Relaxed structures: amorphous SiO2/HfO2 with an oxide layer of 75% Ga and 25% Sr

Each slab has the added oxide between SiO2 below and HfO2 above. Learned potentials melted, quenched and relaxed it. DFT then relaxed only its middle, for up to 12 steps.

A slab (Ga6Hf24O107Si24Sr2), relaxed in r2SCAN:
163
Lattice="10.5 0 0 0 10.5 0 0 0 29" pbc="T T F"
O 2.996 5.014 5.227
O 5.366 3.873 5.628
O 5.246 6.572 5.568
Si 4.455 5.193 5.93
O 0.257 4.085 6.191
O 7.318 8.254 6.162
Si 1.819 4.564 6.294
O 7.016 1.911 6.367
O 10.146 8.079 6.516
O 3.101 0.407 6.748
Si 5.887 7.631 6.652
O 2.465 3.141 6.816
Si 5.922 2.995 6.888
O 4.772 8.794 6.905
O 1.563 6.036 6.958
Si 8.675 8.676 7
O 8.685 10.321 7.049
O 2.119 8.527 7.334
Si 8.118 1.306 7.4
Si 0.922 7.451 7.397
Si 3.167 1.871 7.496
O 9.255 2.443 7.512
Si 3.418 9.474 7.481
O 4.739 2.2 7.644
Si 10.026 3.853 7.645
O 4.248 5.209 7.588
O 6.521 4.073 7.979
O 9.201 5.213 8.045
O 6.17 6.789 8.026
O 8.483 7.932 8.426
Si 5.619 5.339 8.498
O 7.323 1.287 8.815
O 0.644 3.569 8.799
Si 9.276 6.598 8.944
O 0.328 7.123 8.89
O 2.486 1.594 8.951
O 3.622 9.763 9.084
Si 3.402 0.591 9.932
O 5.272 5.233 10.015
Si 6.571 1.094 10.242
O 4.93 1.061 10.273
O 8.63 6.278 10.361
Si 0.816 3.501 10.461
O 7.307 10.192 10.655
O 2.208 4.176 10.991
O 0.651 2.019 11.108
O 10.118 10.211 11.077
O 2.45 0.169 11.162
O 6.931 2.247 11.335
O 10.128 4.267 11.323
Si 5.26 5.588 11.577
Si 8.602 9.902 11.582
Si 0.952 0.516 11.67
O 6.47 6.63 11.801
Si 8.055 6.816 11.76
O 3.779 6.105 11.962
O 8.481 8.343 12.004
Si 2.509 5.149 12.312
O 5.508 4.237 12.357
O 1.132 6.056 12.474
Si 6.273 2.876 12.714
Si 10.284 5.161 12.693
O 8.905 6.022 12.913
O 8.261 0.172 12.966
O 0.93 0.38 13.263
O 5.13 1.914 13.33
O 2.724 4.336 13.689
Sr 9.633 2.055 13.812
O 7.412 3.192 13.792
O 10.457 4.279 14.038
Ga 7.353 9.51 14.042
O 6.471 7.864 14.13
O 5.5 10.1 14.222
Si 4.875 1.105 14.713
O 3.71 7.844 14.701
Si 5.155 8.511 14.88
Ga 1.655 0.227 15.03
O 3.374 0.779 15.053
Ga 1.566 4.393 15.102
O 8.521 9.34 15.404
Sr 8.474 6.833 15.603
Ga 7.136 3.239 15.712
O 1.108 6.098 15.713
O 0.701 1.593 15.761
O 8.493 1.971 15.848
Ga 2.243 7.56 15.76
O 1.249 9.108 15.845
O 5.721 1.857 15.91
O 6.816 5.046 16.03
O 5.56 8.855 16.349
Ga 8.554 0.299 16.457
O 1.779 3.839 16.859
Hf 0.78 2.036 17.737
O 2.18 7.352 17.667
O 7.251 0.134 17.797
O 9.878 0.115 17.751
O 7.315 3.371 17.802
O 7.362 7.191 17.776
O 10.054 7.179 17.761
O 1.882 0.227 17.903
O 4.827 3.67 17.912
O 10.041 3.779 17.887
Hf 0.795 5.468 17.938
Hf 6.181 5.364 17.973
O 4.854 6.984 17.969
O 4.737 0.151 18.11
Hf 0.874 8.99 18.116
Hf 5.958 1.84 18.232
Hf 6.027 8.822 18.246
O 2.272 2.236 19.166
O 2.297 5.351 19.261
Hf 3.275 0.275 19.396
Hf 8.671 3.557 19.372
Hf 3.569 3.752 19.442
Hf 8.721 7.134 19.359
Hf 3.477 7.154 19.386
Hf 8.648 0.15 19.465
O 7.584 5.336 19.461
O 2.289 8.922 19.595
O 7.45 1.816 19.709
O 10.05 1.863 19.719
O 7.573 8.893 19.656
O 10.122 5.49 19.792
O 10.103 8.935 19.79
O 4.736 1.957 19.898
O 4.817 5.406 19.91
O 4.794 8.8 19.878
O 3.658 0.169 21.52
O 8.909 0.169 21.51
O 3.659 3.647 21.519
O 8.91 3.646 21.511
O 3.672 7.157 21.515
O 8.923 7.157 21.506
O 0.939 0.159 21.716
O 6.187 0.159 21.715
O 0.939 3.652 21.717
O 6.188 3.652 21.715
O 0.95 7.156 21.707
O 6.198 7.157 21.703
Hf 5.071 1.906 22.006
Hf 10.323 1.905 22
Hf 5.083 5.405 21.997
Hf 10.335 5.404 21.993
Hf 5.082 8.907 21.999
Hf 10.335 8.906 21.991
Hf 2.413 0.157 23.107
Hf 7.666 0.158 23.099
Hf 2.414 3.652 23.106
Hf 7.666 3.652 23.099
Hf 2.421 7.154 23.1
Hf 7.672 7.155 23.091
O 1.265 1.905 23.529
O 3.709 1.908 23.488
O 6.518 1.907 23.528
O 8.96 1.907 23.479
O 1.276 5.408 23.524
O 3.717 5.405 23.47
O 6.527 5.41 23.52
O 8.967 5.404 23.462
O 1.275 8.902 23.523
O 3.717 8.908 23.471
O 6.528 8.903 23.521
O 8.968 8.909 23.46

A slab (Ga6Hf24O107Si24Sr2), relaxed in r2SCAN:
163
Lattice="10.5 0 0 0 10.5 0 0 0 29" pbc="T T F"
O 10.183 8.895 5.247
O 0.717 1.18 5.471
O 9.416 6.224 5.519
O 10.373 3.712 5.596
O 7.665 4.291 5.868
Si 0.645 10.102 5.943
O 4.187 0.811 5.965
O 5.076 3.48 6.01
Si 9.2 7.764 6.013
O 2.51 2.918 6.147
O 7.568 8.087 6.067
O 2.205 9.547 6.098
Si 9.216 4.729 6.172
Si 0.905 2.618 6.273
O 4.89 8.663 6.42
Si 3.995 2.358 6.539
Si 6.223 4.49 6.616
O 5.842 6.102 6.578
Si 3.746 9.859 6.639
Si 6.169 7.696 6.876
O 10.27 10.38 7.276
O 9.73 7.758 7.548
O 9.373 4.705 7.802
O 0.59 2.769 7.893
O 6.368 3.982 8.144
O 4.166 2.169 8.16
Si 9.988 9.17 8.29
O 3.679 10.112 8.259
O 6.127 0.39 8.441
O 6.428 7.874 8.5
Si 10.389 3.931 8.815
Si 4.596 0.791 8.922
O 3.934 4.999 8.904
O 0.977 9.071 8.91
O 8.571 9.499 8.967
O 1.143 4.982 9.138
O 8.591 1.494 9.28
Si 5.45 4.511 9.326
Si 7.532 0.259 9.358
Si 2.578 4.767 9.832
O 6.447 5.613 9.948
Si 6.372 7.22 9.988
O 10.029 3.298 10.235
O 0.424 0.654 10.443
O 2.599 3.236 10.431
O 5.216 3.321 10.365
O 4.151 0.991 10.466
Si 9.703 1.73 10.466
Si 0.791 9.546 10.541
O 4.941 7.439 10.72
O 6.981 0.446 10.92
O 7.553 7.803 10.897
Si 3.935 2.518 10.968
O 2.835 5.785 11.067
O 9.976 8.791 11.145
O 1.993 9.261 11.585
Si 4.136 6.472 11.757
O 9.02 1.646 11.936
Si 8.782 8.005 11.926
Si 7.41 1.483 12.157
O 6.792 3.002 12.248
O 5.102 5.293 12.425
O 9.306 6.522 12.38
O 4.164 2.74 12.555
O 3.568 7.498 12.831
Si 5.453 3.723 12.863
Si 2.256 8.451 13.004
O 8.279 8.815 13.23
O 0.956 7.548 13.334
O 7.128 0.891 13.615
Si 10.324 6.426 13.659
O 0.582 5.03 13.985
O 2.586 9.269 14.333
O 5.646 3.79 14.463
Ga 7.896 10.015 14.472
O 9.399 6.865 14.937
Ga 1.914 4.999 15.277
O 3.21 6.273 15.293
O 2.68 3.317 15.403
Sr 6.125 6.04 15.654
Ga 4.559 3.074 15.751
O 0.769 0.867 15.924
Sr 9.146 2.473 15.898
Hf 2.917 8.113 15.975
O 8.137 0.105 16.104
O 4.812 8.696 16.101
O 4.221 1.287 16.165
Ga 2.367 1.65 16.164
Ga 10.285 7.03 16.483
O 0.923 8.453 16.503
O 7.967 4.585 16.616
O 0.843 5.476 16.756
O 4.856 4.371 16.958
Hf 4.85 10.076 17.531
O 2.843 9.552 17.631
Hf 0.826 10.243 17.655
O 6.584 8.998 17.91
O 2.195 1.538 18.036
O 2.967 6.892 18.045
O 6.218 1.115 18.097
O 9.585 1.371 18.081
O 9.47 6.76 18.098
O 9.604 9.283 18.063
O 6.207 6.26 18.273
Hf 7.978 10.418 18.327
Hf 8.086 5.222 18.43
Hf 4.259 5.318 18.586
Ga 0.95 5.365 18.63
O 2.416 4.321 18.935
O 10 4.259 18.936
O 4.592 9.084 19.432
O 7.634 3.577 19.454
Hf 6.305 7.852 19.64
Hf 2.807 8.126 19.622
O 1.059 9.175 19.602
Hf 6.098 2.292 19.74
Hf 2.76 2.464 19.698
Hf 9.564 2.496 19.729
O 4.669 3.682 19.667
Hf 9.736 8.035 19.713
O 7.974 9.086 19.968
O 0.94 6.602 20.054
O 4.34 1.238 20.193
O 7.938 1.19 20.168
O 0.9 1.71 20.241
O 7.999 6.55 20.19
O 4.435 6.626 20.214
O 2.683 2.511 21.834
O 6.182 2.508 21.834
O 9.689 2.513 21.836
O 2.681 7.761 21.832
O 6.186 7.757 21.83
O 9.693 7.763 21.833
O 2.679 5.233 22.031
O 6.182 5.231 22.027
O 9.683 5.234 22.027
O 2.684 10.484 22.034
O 6.183 10.481 22.028
O 9.685 10.483 22.033
Hf 0.934 1.099 22.32
Hf 4.432 1.097 22.319
Hf 7.932 1.095 22.319
Hf 4.43 6.345 22.313
Hf 7.931 6.346 22.315
Hf 0.932 6.35 22.317
Hf 2.679 3.76 23.419
Hf 6.179 3.759 23.419
Hf 9.682 3.762 23.42
Hf 2.683 9.009 23.419
Hf 6.183 9.007 23.417
Hf 9.686 9.011 23.421
O 0.933 2.469 23.792
O 4.431 2.464 23.792
O 7.928 2.464 23.791
O 0.929 4.911 23.846
O 4.431 4.905 23.84
O 7.931 4.906 23.842
O 0.933 7.717 23.793
O 4.434 7.712 23.786
O 7.933 7.714 23.786
O 0.935 10.159 23.849
O 4.435 10.154 23.844
O 7.931 10.155 23.845

A slab (Ga6Hf24O107Si24Sr2), relaxed in r2SCAN:
163
Lattice="10.5 0 0 0 10.5 0 0 0 29" pbc="T T F"
O 1.71 0.561 5.34
O 2.025 3.406 5.467
O 2.77 6.049 5.729
O 9.518 6.581 5.719
O 8.828 3.955 5.778
O 4.935 7.755 5.843
O 2.35 8.626 5.847
O 10.242 9.147 5.813
Si 1.447 2 6.06
O 10.325 1.927 6.183
Si 1.227 9.735 6.183
O 7.623 1.511 6.288
Si 3.375 7.465 6.298
Si 2.111 4.739 6.443
O 7.717 8.217 6.394
Si 9.323 7.994 6.502
Si 8.882 2.516 6.555
Si 9.522 5.212 6.562
Si 6.15 8.318 6.814
O 0.576 4.932 6.942
O 5.924 9.937 6.906
Si 6.875 0.625 7.454
O 2.175 1.933 7.518
O 3.033 4.495 7.739
O 1.116 10.161 7.772
O 8.635 5.38 7.929
O 3.365 7.484 7.923
O 9.944 7.774 8.008
O 8.842 2.826 8.153
O 5.944 7.46 8.194
O 8.086 10.448 8.299
O 5.98 1.523 8.446
Si 1.67 0.915 8.67
Si 8.258 4.146 8.905
Si 4.543 7.228 9.012
O 6.67 3.954 9.128
Si 3.393 4.508 9.311
O 2.917 0.253 9.462
Si 5.771 2.689 9.562
O 4.229 3.162 9.633
Si 10.227 7.891 9.569
O 0.657 1.628 9.697
O 4.364 5.783 9.673
Si 8.152 9.889 9.861
O 4.401 8.518 9.979
O 0.354 6.516 10.084
O 8.782 8.41 10.062
O 0.703 9.043 10.18
O 2.093 4.592 10.264
O 8.901 4.309 10.352
O 8.958 0.551 10.637
Si 3.677 9.836 10.557
O 6.81 9.664 10.72
Si 10.31 1.299 11.039
O 6.252 2.288 11.075
Si 1.248 5.67 11.154
O 4.546 0.422 11.339
O 2.717 9.272 11.721
Si 1.138 9.355 11.718
Si 9.319 4.082 11.896
O 9.981 2.56 11.981
O 0.655 0.367 12.059
O 0.149 4.987 12.132
Si 5.56 1.305 12.182
O 2.176 6.503 12.157
Si 6.779 9.322 12.338
O 5.541 8.328 12.573
O 0.454 8.393 12.819
O 6.578 0.326 12.97
O 8.261 4.246 13.035
O 8.066 8.65 12.999
O 4.856 2.223 13.316
Sr 6.109 4.427 13.924
Ga 4.513 7.784 13.892
Ga 9.543 8.821 13.965
Hf 1.516 6.91 14.05
O 4.161 6.051 14.258
O 2.893 8.614 14.306
Sr 0.35 2.452 14.531
O 2.5 1.663 14.623
O 1.474 4.967 14.636
Si 4.022 2.033 14.775
O 10.042 7.221 14.857
O 9.932 10.27 14.948
O 4.224 3.555 15.339
O 5.198 8.418 15.673
O 4.895 1.11 15.787
Hf 3.054 5.092 15.838
O 2.269 7.037 16.039
O 6.971 3.655 16.139
Hf 3.324 8.731 16.331
Ga 9.419 6.393 16.369
Ga 6.672 8.311 16.74
Ga 9.483 10.341 16.687
O 9.658 4.608 16.802
O 7.713 6.825 16.96
O 7.754 9.775 17.045
O 9.731 1.65 17.083
O 4.631 5.737 17.154
Ga 5.762 4.322 17.41
Hf 8.286 3.14 17.567
O 3.37 10.369 17.569
O 2.16 4.745 17.671
Hf 4.954 1.363 17.77
O 0.063 6.924 17.758
O 6.946 1.517 18.076
O 4.549 3.164 18.179
O 0.017 9.848 18.154
O 3.451 7.899 18.252
O 7.229 4.623 18.55
O 6.142 8.346 18.527
Hf 0.33 4.997 18.593
Hf 3.532 6.028 18.905
O 10 3.231 18.997
Hf 0.066 1.273 19.145
Hf 7.207 10.103 19.121
Hf 7.229 6.66 19.22
Hf 10.388 8.044 19.423
O 8.437 8.503 19.518
Hf 3.218 9.609 19.467
O 5.208 0.174 19.597
O 1.917 0.752 19.732
O 9.151 6.023 19.71
O 8.824 0.637 19.806
O 1.689 5.918 19.808
O 5.326 5.982 19.783
O 1.656 8.684 19.996
O 0.051 2.007 21.418
O 3.557 2.003 21.424
O 7.058 2.011 21.429
O 0.056 7.253 21.414
O 3.566 7.252 21.419
O 7.072 7.259 21.423
O 0.061 4.725 21.615
O 3.562 4.724 21.62
O 7.061 4.731 21.626
O 0.059 9.98 21.608
O 3.564 9.976 21.611
O 7.062 9.98 21.618
Hf 1.81 0.592 21.897
Hf 5.312 0.595 21.909
Hf 8.81 0.599 21.903
Hf 1.811 5.838 21.901
Hf 5.312 5.843 21.908
Hf 8.815 5.846 21.905
Hf 0.058 3.255 23.007
Hf 3.558 3.254 23.011
Hf 7.059 3.26 23.015
Hf 0.062 8.507 22.998
Hf 3.564 8.506 23.002
Hf 7.067 8.508 23.008
O 1.803 1.958 23.372
O 5.305 1.961 23.385
O 8.81 1.965 23.381
O 1.809 4.401 23.435
O 5.306 4.404 23.44
O 8.811 4.409 23.436
O 1.812 7.21 23.367
O 5.317 7.211 23.378
O 8.822 7.215 23.38
O 1.813 9.652 23.422
O 5.312 9.652 23.432
O 8.815 9.658 23.429

A slab (Ga6Hf24O107Si24Sr2), relaxed in r2SCAN:
163
Lattice="10.5 0 0 0 10.5 0 0 0 29" pbc="T T F"
O 8.546 9.016 5.284
O 9.991 1.163 5.481
O 8.214 6.169 5.513
O 1.482 3.083 5.909
O 9.409 3.753 5.926
Si 7.879 7.685 6.047
Si 9.007 10.452 6.035
O 6.736 4.058 6.11
O 2.165 5.665 6.193
O 6.249 7.796 6.203
O 7.59 0.715 6.252
Si 10.462 2.546 6.27
Si 8.198 4.75 6.356
O 4.088 3.887 6.53
O 3.49 7.952 6.496
Si 2.477 4.132 6.677
O 5.176 10.099 6.719
Si 4.969 8.501 6.941
Si 2.273 7.023 7.091
O 0.841 7.789 7.14
Si 5.566 3.624 7.158
Si 6.334 0.602 7.271
O 9.816 9.944 7.36
O 5.664 2.043 7.471
O 8.616 7.689 7.485
O 10.492 2.224 7.853
Si 10.016 8.405 7.861
O 8.33 4.993 7.973
O 2.137 4.033 8.262
O 4.992 8.235 8.529
O 6.987 0.029 8.636
O 5.89 4.426 8.557
O 2.608 6.528 8.616
Si 7.31 4.896 9.237
O 0.978 0.318 9.312
Si 10.49 1.576 9.308
Si 2.36 5.131 9.437
O 10.43 8.419 9.424
O 2.594 8.981 9.72
O 8.993 1.253 9.8
Si 4.111 8.473 9.867
Si 7.627 0.417 10.06
O 7.281 6.302 10.1
Si 1.075 9.417 10.087
O 7.87 3.818 10.324
O 0.637 2.579 10.365
O 3.595 4.672 10.383
O 1.01 5.161 10.371
O 6.551 1.371 10.796
O 5.035 9.452 10.838
O 7.983 9.64 10.939
O 4.149 7.279 11.016
Si 0.747 3.843 11.318
O 0.618 9.525 11.629
Si 7.615 6.692 11.654
O 4.672 2.759 11.95
Si 8.223 3.882 11.905
Si 3.675 4.072 11.903
Si 5.038 8.262 11.991
Ga 9.37 9.154 11.969
Si 6.011 1.892 12.203
O 2.097 3.675 12.199
O 9.833 3.866 12.161
O 8.981 7.381 12.152
O 6.439 7.56 12.387
O 7.672 5.286 12.491
O 7.33 2.796 12.779
O 4.396 5.076 12.95
O 5.709 0.689 13.262
O 4.393 8.88 13.319
O 3.023 0.748 13.556
O 9.13 9.926 13.706
Si 4.361 10.415 13.862
O 2.893 3.647 14.603
Ga 4.832 4.393 14.575
O 1.158 8.725 14.601
Ga 0.243 10.246 14.623
Ga 2.474 1.891 14.853
Sr 7.993 7.221 14.893
O 0.65 1.506 14.975
O 6.515 5.311 15.097
O 5.624 2.773 15.233
Ga 8.029 10.447 15.165
O 2.335 6.479 15.272
O 8.227 1.707 15.51
O 4.416 10.277 15.464
Hf 7.473 3.64 15.601
Si 1.173 7.511 15.647
O 6.9 9.246 15.777
Ga 2.499 4.821 15.91
O 10.26 6.692 15.911
O 9.375 3.864 16.239
O 9.661 10.192 16.266
O 4.309 4.668 16.478
O 3.1 1.833 16.592
Hf 9.913 1.975 16.715
Hf 5.233 9.548 17.03
Hf 4.829 2.458 17.161
O 4.697 7.647 17.241
O 1.379 8.063 17.204
O 1.546 4.46 17.416
O 7.301 7.061 17.418
O 6.642 3.955 17.471
O 6.122 0.908 17.561
Hf 5.55 5.919 17.634
O 0.816 0.852 17.782
Hf 0.074 5.897 17.892
Hf 0.051 9.429 18.076
O 8.682 2.103 18.384
O 3.776 10.149 18.352
O 9.75 7.563 18.695
O 3.815 2.619 18.923
O 9.387 4.801 18.866
O 8.768 9.777 18.901
O 4.095 5.541 18.969
Hf 2.4 0.945 19.054
Sr 3.059 7.838 19.06
Hf 7.373 0.72 19.164
Hf 7.709 3.995 19.241
Hf 7.818 7.82 19.156
Hf 2.573 4.246 19.266
O 6.396 9.337 19.52
O 1.312 5.908 19.572
O 6.718 5.886 19.571
O 1.289 9.641 19.642
O 1.343 2.602 19.73
O 6.494 2.451 19.781
O 2.451 0.717 21.319
O 7.703 0.719 21.328
O 2.45 4.221 21.321
O 7.7 4.222 21.328
O 2.452 7.719 21.32
O 7.703 7.718 21.327
O 5.175 0.726 21.519
O 10.424 0.724 21.519
O 5.175 4.225 21.519
O 10.422 4.224 21.516
O 5.176 7.725 21.521
O 10.425 7.723 21.518
Hf 1.038 2.475 21.804
Hf 6.29 2.475 21.811
Hf 1.039 5.974 21.804
Hf 6.29 5.974 21.813
Hf 1.04 9.473 21.805
Hf 6.291 9.475 21.812
Hf 3.702 0.723 22.905
Hf 8.955 0.723 22.911
Hf 3.703 4.223 22.905
Hf 8.955 4.223 22.91
Hf 3.703 7.724 22.906
Hf 8.955 7.723 22.91
O 2.408 2.472 23.275
O 4.849 2.474 23.332
O 7.659 2.475 23.284
O 10.101 2.475 23.332
O 2.41 5.975 23.276
O 4.85 5.973 23.333
O 7.66 5.975 23.286
O 10.103 5.973 23.331
O 2.409 9.471 23.277
O 4.849 9.476 23.332
O 7.661 9.471 23.285
O 10.102 9.475 23.331

A slab (Ga6Hf24O107Si24Sr2), relaxed in r2SCAN:
163
Lattice="10.5 0 0 0 10.5 0 0 0 29" pbc="T T F"
O 1.194 2.421 5.324
O 9.444 0.815 5.683
O 3.773 2.955 5.749
O 1.853 4.984 5.706
O 1.628 7.661 5.801
Si 2.246 3.444 6.041
O 3.962 6.274 6.028
O 5.391 8.342 5.958
O 7.312 9.922 5.982
O 5.031 0.62 6.098
Si 0.433 1.247 6.145
O 1.341 10.381 6.102
O 9.752 8.802 6.272
Si 2.404 6.354 6.396
O 6.418 5.698 6.529
Si 0.856 8.887 6.54
Si 8.786 10.09 6.535
Si 5.823 9.786 6.571
Si 4.861 2.137 6.656
O 6.269 3.005 6.668
Si 5.295 6.881 6.671
Si 6.443 4.4 7.521
O 0.125 1.775 7.649
O 2.088 3.343 7.64
O 2.34 6.485 8.025
O 1.108 8.76 8.137
O 4.353 1.982 8.207
O 5.719 9.681 8.2
O 8.699 10.322 8.15
O 5.27 7.155 8.273
O 5.158 4.375 8.516
Si 0.986 2.712 8.629
O 7.704 4.504 8.552
Si 1.553 7.498 9.039
Si 5.941 8.342 9.129
Si 4.92 2.97 9.341
O 0.121 3.906 9.276
O 7.548 8.227 9.339
O 0.295 6.606 9.502
Si 8.448 9.564 9.54
O 1.399 1.848 9.896
O 6.166 2.155 10.033
Si 7.834 4.369 10.185
Si 0.017 5.217 10.289
O 2.487 7.71 10.322
O 9.769 9.149 10.375
O 7.706 0.151 10.489
O 8.492 2.875 10.512
O 3.846 3.008 10.527
O 5.276 8.645 10.568
O 8.955 5.387 10.7
O 2.152 10.151 10.761
Si 7.474 1.696 10.881
O 6.459 4.619 10.976
Si 1.45 1.016 11.236
Si 2.261 8.737 11.521
O 4.69 0.559 11.592
O 0.866 5.161 11.676
Si 4.028 2.022 11.811
Si 4.912 9.47 11.913
Si 10.095 9.494 11.929
O 0.062 0.577 11.967
O 2.458 1.774 12.273
O 0.871 8.55 12.362
O 7.643 1.601 12.544
O 3.527 8.818 12.501
Ga 5.628 4.545 12.598
O 4.73 2.891 12.947
O 4.298 5.721 12.851
O 8.856 9.222 12.925
O 5.981 9.371 13.093
Ga 0.337 5.361 13.443
Ga 7.31 0.031 13.493
O 7.109 4.372 13.777
O 10.213 3.693 13.921
Hf 8.405 2.838 14.27
Sr 2.617 3.29 14.281
Ga 3.77 6.313 14.471
O 9.868 6.545 14.476
O 1.885 5.819 14.6
Ga 8.745 8.083 14.55
O 6.613 1.659 14.842
O 1.645 1.16 14.935
O 7.715 9.646 15.068
O 7.162 7.166 15.15
O 4.118 7.955 15.197
O 9.497 1.303 15.419
O 4.862 5.213 15.534
Hf 6.772 5.261 15.641
O 9.896 8.569 15.92
Hf 5.87 8.652 15.916
Sr 2.592 9.688 15.914
O 4.904 0.012 15.969
Si 0.541 1.409 16.03
Si 5.446 1.57 15.999
O 8.183 3.677 16.037
O 4.139 2.582 16.091
Hf 0.586 6.617 16.288
Hf 8.903 10.169 16.797
O 0.979 2.587 17.074
O 0.477 0.207 17.196
O 1.496 8.05 17.347
O 7.058 9.603 17.338
O 6.281 1.871 17.404
O 1.652 5.101 17.372
O 6.861 4.971 17.627
O 9.822 6.143 17.709
O 5.66 7.619 17.684
Hf 3.029 3.499 17.823
Hf 7.89 3.199 18.053
O 8.915 1.311 18.171
O 4.219 4.761 18.601
Ga 5.605 5.889 18.628
O 9.115 8.932 18.644
O 3.639 1.772 18.66
Hf 0.266 1.695 18.978
Hf 7.108 8.604 19.041
O 9.556 3.558 19.072
Hf 0.412 5.095 19.054
Hf 0.545 8.614 19.061
Hf 5.441 1.548 19.29
O 1.573 3.337 19.492
O 6.661 3.102 19.645
O 1.186 10.417 19.647
O 1.198 6.85 19.731
O 6.815 6.753 19.731
O 6.444 10.354 19.71
O 0.115 1.594 21.325
O 5.365 1.593 21.326
O 0.114 5.096 21.323
O 5.364 5.096 21.325
O 0.114 8.596 21.323
O 5.364 8.593 21.323
O 2.643 1.587 21.521
O 7.892 1.588 21.521
O 2.642 5.086 21.52
O 7.893 5.086 21.523
O 2.642 8.587 21.52
O 7.892 8.587 21.52
Hf 1.53 3.337 21.808
Hf 6.78 3.338 21.81
Hf 1.53 6.837 21.807
Hf 6.78 6.837 21.809
Hf 1.529 10.337 21.809
Hf 6.779 10.337 21.808
Hf 4.115 1.586 22.91
Hf 9.366 1.588 22.91
Hf 4.115 5.086 22.91
Hf 9.366 5.087 22.909
Hf 4.115 8.585 22.908
Hf 9.365 8.587 22.909
O 0.161 3.342 23.279
O 2.969 3.336 23.335
O 5.41 3.341 23.281
O 8.22 3.337 23.337
O 0.161 6.842 23.279
O 2.97 6.836 23.333
O 5.41 6.842 23.282
O 8.221 6.837 23.334
O 0.161 10.342 23.282
O 2.97 10.336 23.335
O 5.411 10.339 23.281
O 8.22 10.337 23.333

A slab (Ga6Hf24O107Si24Sr2), relaxed in r2SCAN:
163
Lattice="10.5 0 0 0 10.5 0 0 0 29" pbc="T T F"
O 4.05 3.231 5.415
O 6.595 4.036 5.488
O 1.349 4.02 5.667
O 7.47 6.649 5.678
O 6.12 1.372 5.824
O 5.039 7.69 5.833
O 3.249 5.728 5.898
Si 5.555 2.891 6
O 6.96 9.418 6.035
Si 2.902 4.169 6.148
O 9.084 4.483 6.086
Si 7.578 5.099 6.252
Si 6.583 7.89 6.314
O 8.576 0.774 6.506
Si 0.034 3.964 6.652
Si 3.808 7.034 6.662
Si 7.029 0.372 6.761
O 2.605 8.134 6.772
O 0.008 2.388 7.04
O 0.534 10.145 7.004
Si 9.966 0.881 7.316
O 5.448 2.96 7.606
O 2.979 3.756 7.739
Si 1.488 8.949 7.657
O 0.316 5.029 7.843
O 6.995 5.216 7.787
O 6.71 7.757 7.939
O 4.504 6.445 8.036
O 0.514 7.755 8.213
O 6.599 0.377 8.385
Si 6.077 6.374 8.506
Si 4.164 3.02 8.563
O 2.411 9.719 8.743
O 9.461 0.794 8.846
Si 0.559 6.25 8.854
O 3.743 1.508 8.971
Si 2.578 0.598 9.589
O 1.276 1.556 9.659
O 1.893 6.104 9.75
O 9.835 6.232 9.925
Si 6.493 0.037 9.973
O 4.656 3.638 9.983
O 6.3 6.405 10.094
Si 10.274 1.236 10.21
O 5.81 9.092 10.261
O 3.978 7.392 10.52
O 7.16 3.118 10.667
O 5.572 1.148 10.754
Si 5.512 7.624 10.818
O 7.788 0.016 10.911
O 9.688 2.593 10.937
Si 5.598 2.781 11.011
O 2.98 0.09 11.062
Si 2.616 6.753 11.053
O 10.467 10.484 11.204
Si 9.473 6.291 11.511
Si 8.443 3.383 11.611
O 1.875 8.112 11.616
O 8.436 5.013 11.75
O 8.791 7.742 11.827
Ga 9.064 9.551 11.806
Si 2.609 9.465 12.125
O 2.93 5.688 12.207
O 5.829 7.355 12.402
O 0.198 5.97 12.49
O 5.329 3.011 12.558
O 4.042 9.16 12.88
O 8.15 2.858 13.165
Ga 1.57 4.972 13.203
Sr 6.298 0.8 13.291
O 1.767 10.123 13.313
O 1.599 3.189 13.358
Sr 6.138 5.086 13.502
Si 4.98 8.093 13.62
O 8.488 9.966 13.557
Ga 7.884 8.306 14.187
O 8.38 6.591 14.353
O 6.119 8.919 14.379
O 4.332 6.891 14.458
O 0.064 8.396 14.489
Si 1.156 9.562 14.677
Si 8.349 3.041 14.833
Ga 0.977 2.432 14.857
O 1.467 5.887 14.921
O 0.333 0.465 15.104
O 9.895 3.322 15.138
O 7.816 1.563 15.39
O 7.37 4.188 15.374
Ga 9.015 0.04 15.48
Hf 10.084 6.731 15.466
Ga 2.846 6.965 15.526
O 2.326 8.841 15.587
O 8.401 8.793 15.937
O 2.101 2.46 16.279
O 0.655 7.296 17.118
O 8.832 6.412 17.215
O 9.004 0.315 17.348
O 6.224 6.666 17.284
O 3.427 6.986 17.273
O 6.043 3.195 17.424
O 6.439 10.193 17.504
O 8.667 3.247 17.601
Hf 7.362 4.896 17.61
Hf 7.343 8.332 17.647
O 1.007 10.211 17.559
O 3.547 10.248 17.632
Hf 2.199 1.301 17.789
Hf 7.378 1.564 17.827
Hf 2.146 8.567 17.884
O 0.637 4.978 18.79
Hf 4.72 6.647 18.888
Hf 10.136 6.691 18.89
O 0.634 1.711 19.001
Hf 4.983 10.163 19.011
Hf 10.047 10.307 18.977
Hf 4.843 3.348 19.09
Hf 10.01 3.413 19.056
O 6.035 5.027 19.179
O 5.931 8.361 19.176
O 8.672 8.535 19.17
O 5.931 1.485 19.287
O 3.385 1.804 19.343
O 3.548 4.956 19.398
O 8.635 5.085 19.43
O 0.71 8.467 19.352
O 8.609 1.448 19.504
O 3.446 8.437 19.468
O 4.567 3.272 21.1
O 9.816 3.273 21.094
O 4.564 6.77 21.093
O 9.814 6.772 21.088
O 4.569 10.276 21.099
O 9.818 10.277 21.092
O 2.037 3.273 21.294
O 7.286 3.27 21.292
O 2.033 6.773 21.282
O 7.284 6.772 21.282
O 2.039 10.275 21.293
O 7.286 10.271 21.29
Hf 3.153 1.525 21.584
Hf 8.402 1.522 21.577
Hf 3.15 5.025 21.577
Hf 8.4 5.022 21.571
Hf 3.15 8.522 21.575
Hf 8.4 8.522 21.569
Hf 0.561 3.273 22.683
Hf 5.814 3.271 22.685
Hf 0.561 6.772 22.674
Hf 5.813 6.77 22.677
Hf 0.564 10.272 22.68
Hf 5.815 10.269 22.684
O 4.516 8.521 23.049
O 9.765 8.523 23.045
O 1.707 1.523 23.107
O 4.516 1.525 23.063
O 6.959 1.519 23.103
O 9.765 1.525 23.054
O 1.706 5.025 23.101
O 4.515 5.025 23.055
O 6.958 5.023 23.099
O 9.763 5.028 23.05
O 1.708 8.52 23.099
O 6.96 8.518 23.099
